Relaxed structures from a DFT study of these cases:
- a layer of atomic O on the Al/Rh-terminated RhAl(110) surface; 5.3 O atoms/nm²
- subsurface interstitial O under the Al/Rh-terminated RhAl(110) surface
- inward diffusion of O at the Al/Rh-terminated RhAl(110) surface
- outward diffusion of O at the Al/Rh-terminated RhAl(110) surface
- the transition state for diffusion of O into the Al/Rh-terminated RhAl(110) surface

They can include metastable forms, forms that only their symmetry keeps from distorting, and reference structures, such as a clean host or a free molecule. Many lattices were held, and may come from another functional. Learned potentials proposed many of the starting structures, and made any amorphous part.

A slab (36 Al, 4 O and 36 Rh atoms), relaxed in rev-vdW-DF2 with the first 24 atoms held:
76
Lattice="8.9631 0 0 -2.9877 8.4505 0 0 0 24.1" pbc="T T F"
Rh 4.482 0 5.5
Al 1.992 0.704 5.5
Rh -0.498 1.408 5.5
Al 5.975 2.113 5.5
Rh 3.486 2.817 5.5
Al 0.996 3.521 5.5
Rh -1.494 4.225 5.5
Al 4.979 4.929 5.5
Rh 2.49 5.634 5.5
Al 0 6.338 5.5
Rh -2.49 7.042 5.5
Al 3.984 7.746 5.5
Al 0 0 7.613
Rh 6.473 0.704 7.613
Al 3.984 1.408 7.613
Rh 1.494 2.113 7.613
Al -0.996 2.817 7.613
Rh 5.477 3.521 7.613
Al 2.988 4.225 7.613
Rh 0.498 4.929 7.613
Al -1.992 5.634 7.613
Rh 4.482 6.338 7.613
Al 1.992 7.042 7.613
Rh -0.498 7.746 7.613
Al 1.989 0.706 9.717
Rh -0.493 1.41 9.722
Al 5.974 2.113 9.704
Rh 3.481 2.814 9.717
Al 0.995 3.52 9.716
Rh 7.468 4.225 9.724
Al 4.98 4.928 9.706
Rh 2.489 5.633 9.718
Al -0.001 6.334 9.716
Rh -2.487 7.042 9.726
Al 3.984 7.748 9.703
Rh 1.489 8.449 9.716
Rh 6.462 0.705 11.79
Al 3.979 1.402 11.849
Rh 1.492 2.118 11.836
Al -0.995 2.817 11.848
Rh 5.468 3.511 11.8
Al 2.989 4.221 11.838
Rh 0.502 4.922 11.827
Rh 4.478 6.338 11.806
Al 1.982 7.048 11.838
Rh -0.496 7.746 11.822
Al 5.976 8.443 11.848
Al 6.968 5.637 11.853
Rh 8.439 1.342 13.869
Rh 3.496 2.826 13.892
Rh 7.409 4.258 13.885
Al 4.975 4.941 13.92
Rh 2.491 5.638 13.882
Rh -2.485 7.046 13.931
Al 3.977 7.724 13.904
Rh 1.49 8.44 13.925
Al 2 0.698 13.968
Al 5.944 2.105 13.958
Al 1.014 3.521 13.997
Al -0.008 6.349 13.953
O -0.172 3.096 15.423
Rh 6.489 0.653 15.883
Rh 5.359 3.511 15.93
Rh 4.479 6.356 15.911
Rh 1.797 2.101 15.996
Rh 0.678 5.123 15.981
Rh -0.613 7.697 15.98
Al 3.037 4.292 16.117
Al 4.073 1.369 16.345
Al 6.932 5.668 16.274
Al 2.027 7.085 16.324
Al -2.944 8.414 16.289
Al 7.643 2.713 16.731
O 1.169 8.312 17.322
O 8.197 1.161 17.352
O 7.095 4.254 17.368

A slab (36 Al, 4 O and 36 Rh atoms), relaxed in rev-vdW-DF2 with the first 24 atoms held:
76
Lattice="8.9631 0 0 -2.9877 8.4505 0 0 0 24.1" pbc="T T F"
Rh 4.482 0 5.5
Al 1.992 0.704 5.5
Rh -0.498 1.408 5.5
Al 5.975 2.113 5.5
Rh 3.486 2.817 5.5
Al 0.996 3.521 5.5
Rh -1.494 4.225 5.5
Al 4.979 4.929 5.5
Rh 2.49 5.634 5.5
Al 0 6.338 5.5
Rh -2.49 7.042 5.5
Al 3.984 7.746 5.5
Al 0 0 7.613
Rh 6.473 0.704 7.613
Al 3.984 1.408 7.613
Rh 1.494 2.113 7.613
Al -0.996 2.817 7.613
Rh 5.477 3.521 7.613
Al 2.988 4.225 7.613
Rh 0.498 4.929 7.613
Al -1.992 5.634 7.613
Rh 4.482 6.338 7.613
Al 1.992 7.042 7.613
Rh -0.498 7.746 7.613
Rh 4.478 0 9.713
Al 1.987 0.699 9.713
Rh -0.494 1.409 9.724
Al 5.979 2.115 9.703
Rh 3.481 2.815 9.714
Al 0.992 3.52 9.712
Rh -1.494 4.226 9.727
Al 4.984 4.93 9.709
Rh 2.492 5.634 9.714
Al -0.006 6.339 9.712
Rh -2.489 7.042 9.729
Al 3.989 7.747 9.707
Rh 6.475 0.711 11.792
Al 3.978 1.401 11.826
Rh 1.489 2.109 11.814
Rh 5.48 3.517 11.804
Al 2.989 4.223 11.837
Rh 0.497 4.932 11.806
Rh 4.484 6.339 11.811
Al 1.985 7.049 11.822
Rh -0.502 7.743 11.825
Al 0 0.003 11.882
Al -0.995 2.819 11.872
Al -1.989 5.629 11.881
Al 5.976 2.116 13.944
Rh 3.493 2.792 13.868
Al 0.99 3.516 13.917
Al 4.983 4.924 13.933
Rh 2.476 5.662 13.868
Rh 6.462 7.034 13.942
Al 3.98 7.749 13.909
Rh 1.48 8.445 13.889
Al 1.975 0.701 13.984
Rh -0.497 1.41 13.951
Rh -1.494 4.229 13.955
Al -0.018 6.33 13.976
Rh 6.436 0.672 15.867
Rh 5.347 3.456 15.916
Rh 4.481 6.374 15.897
Rh 1.629 2.242 15.953
Al 3.086 4.295 16.041
Rh 0.671 4.911 15.95
Rh -0.678 7.665 15.975
Al 3.955 1.367 16.198
Al 1.969 7.043 16.167
Al 0.006 0.097 16.298
Al 6.973 5.54 16.299
Al 7.772 2.746 17.129
O 1.173 8.312 17.183
O 0.434 3.334 17.306
O 7.877 1.006 17.428
O 6.735 4.139 17.436

A slab (36 Al, 4 O and 36 Rh atoms), relaxed in rev-vdW-DF2 with the first 24 atoms held:
76
Lattice="8.9631 0 0 -2.9877 8.4505 0 0 0 24.1" pbc="T T F"
Rh 4.482 0 5.5
Al 1.992 0.704 5.5
Rh -0.498 1.408 5.5
Al 5.975 2.113 5.5
Rh 3.486 2.817 5.5
Al 0.996 3.521 5.5
Rh -1.494 4.225 5.5
Al 4.979 4.929 5.5
Rh 2.49 5.634 5.5
Al 0 6.338 5.5
Rh -2.49 7.042 5.5
Al 3.984 7.746 5.5
Al 0 0 7.613
Rh 6.473 0.704 7.613
Al 3.984 1.408 7.613
Rh 1.494 2.113 7.613
Al -0.996 2.817 7.613
Rh 5.477 3.521 7.613
Al 2.988 4.225 7.613
Rh 0.498 4.929 7.613
Al -1.992 5.634 7.613
Rh 4.482 6.338 7.613
Al 1.992 7.042 7.613
Rh -0.498 7.746 7.613
Rh 4.471 0.011 9.727
Al 1.977 0.7 9.739
Rh 8.457 1.4 9.737
Al 5.968 2.118 9.724
Rh 3.479 2.803 9.735
Al 1.002 3.494 9.667
Rh 7.444 4.216 9.741
Al 4.981 4.922 9.725
Rh 2.538 5.649 9.663
Al -0.01 6.364 9.665
Rh 6.467 7.045 9.738
Al 3.983 7.747 9.718
Rh 0.644 4.985 11.556
Rh 6.448 0.7 11.828
Rh 4.474 6.337 11.838
Al 2 7.067 11.847
Rh -0.513 7.713 11.848
Al 8.951 0.001 11.911
Al 3.947 1.396 11.874
Rh 1.454 2.126 11.851
Al 7.94 2.808 11.886
Rh 5.47 3.51 11.863
Al 3.005 4.211 11.864
Al 6.947 5.615 11.887
O -0.098 4.719 13.438
Rh 2.493 5.661 13.928
Al 1.915 0.671 14.004
Rh 8.391 1.417 13.985
Al 5.861 2.053 14.002
Rh 3.417 2.784 13.959
Al 4.867 4.906 14.021
Rh 6.427 6.979 13.961
Al 3.961 7.734 13.978
Rh 1.442 8.424 13.957
Al 0.993 3.436 14.102
Al -0.043 6.406 14.096
Rh 7.142 4.083 14.305
Rh 6.418 0.681 15.939
Rh 1.546 2.101 16.037
Rh 4.469 6.351 16.004
Rh -0.711 7.668 16.038
Rh 5.219 3.428 16.082
Rh 0.581 4.984 16.12
Al 2.918 4.243 16.183
Al 8.883 0.003 16.303
Al 3.882 1.329 16.303
Al 1.957 7.012 16.296
Al 7.938 2.888 16.549
Al 6.894 5.583 16.455
O 4.677 0.042 17.28
O -0.351 1.441 17.346
O 6.867 4.049 17.423

A slab (36 Al, 4 O and 36 Rh atoms), relaxed in rev-vdW-DF2 with the first 24 atoms held:
76
Lattice="8.9631 0 0 -2.9877 8.4505 0 0 0 24.1" pbc="T T F"
Rh 4.482 0 5.5
Al 1.992 0.704 5.5
Rh -0.498 1.408 5.5
Al 5.975 2.113 5.5
Rh 3.486 2.817 5.5
Al 0.996 3.521 5.5
Rh -1.494 4.225 5.5
Al 4.979 4.929 5.5
Rh 2.49 5.634 5.5
Al 0 6.338 5.5
Rh -2.49 7.042 5.5
Al 3.984 7.746 5.5
Al 0 0 7.613
Rh 6.473 0.704 7.613
Al 3.984 1.408 7.613
Rh 1.494 2.113 7.613
Al -0.996 2.817 7.613
Rh 5.477 3.521 7.613
Al 2.988 4.225 7.613
Rh 0.498 4.929 7.613
Al -1.992 5.634 7.613
Rh 4.482 6.338 7.613
Al 1.992 7.042 7.613
Rh -0.498 7.746 7.613
Al 1.991 0.704 9.717
Rh -0.49 1.41 9.722
Al 5.974 2.113 9.705
Rh 3.478 2.814 9.721
Al 0.998 3.522 9.719
Rh -1.49 4.226 9.723
Al 4.98 4.929 9.704
Rh 2.49 5.634 9.719
Al 0.001 6.337 9.717
Rh 6.47 7.042 9.719
Al 3.984 7.748 9.704
Rh 1.491 8.449 9.716
Rh 6.467 0.704 11.79
Al 3.981 1.404 11.847
Rh 1.494 2.116 11.847
Al -0.989 2.816 11.84
Rh 5.464 3.518 11.792
Al 2.998 4.226 11.85
Rh 0.512 4.926 11.837
Al -1.99 5.646 11.841
Rh 4.477 6.341 11.808
Al 1.983 7.045 11.844
Rh -0.504 7.745 11.812
Al -2.984 8.448 11.855
Rh 7.386 4.245 13.848
Rh 8.434 1.346 13.899
Al 5.96 2.096 13.939
Rh 3.515 2.814 13.925
Al 4.982 4.945 13.928
Rh 2.508 5.653 13.914
Rh -2.478 7.045 13.912
Al 3.994 7.74 13.918
Rh 1.471 8.435 13.898
Al 1.996 0.713 13.984
Al 1.09 3.543 13.964
Al 0.002 6.332 13.984
O -0.166 3.226 15.26
Rh 6.496 0.687 15.881
Rh 5.438 3.509 15.917
Rh 4.532 6.373 15.931
Rh -0.619 7.695 15.961
Rh 1.788 2.119 16.051
Al 3.106 4.274 16.143
Rh 0.752 5.133 16.071
Al -0.012 0.033 16.341
Al 4.049 1.435 16.312
Al 6.96 5.653 16.292
Al 2.08 7.069 16.348
Al 7.846 2.622 16.698
O 4.798 0.125 17.279
O 7.196 4.171 17.277
O 0.121 1.517 17.379
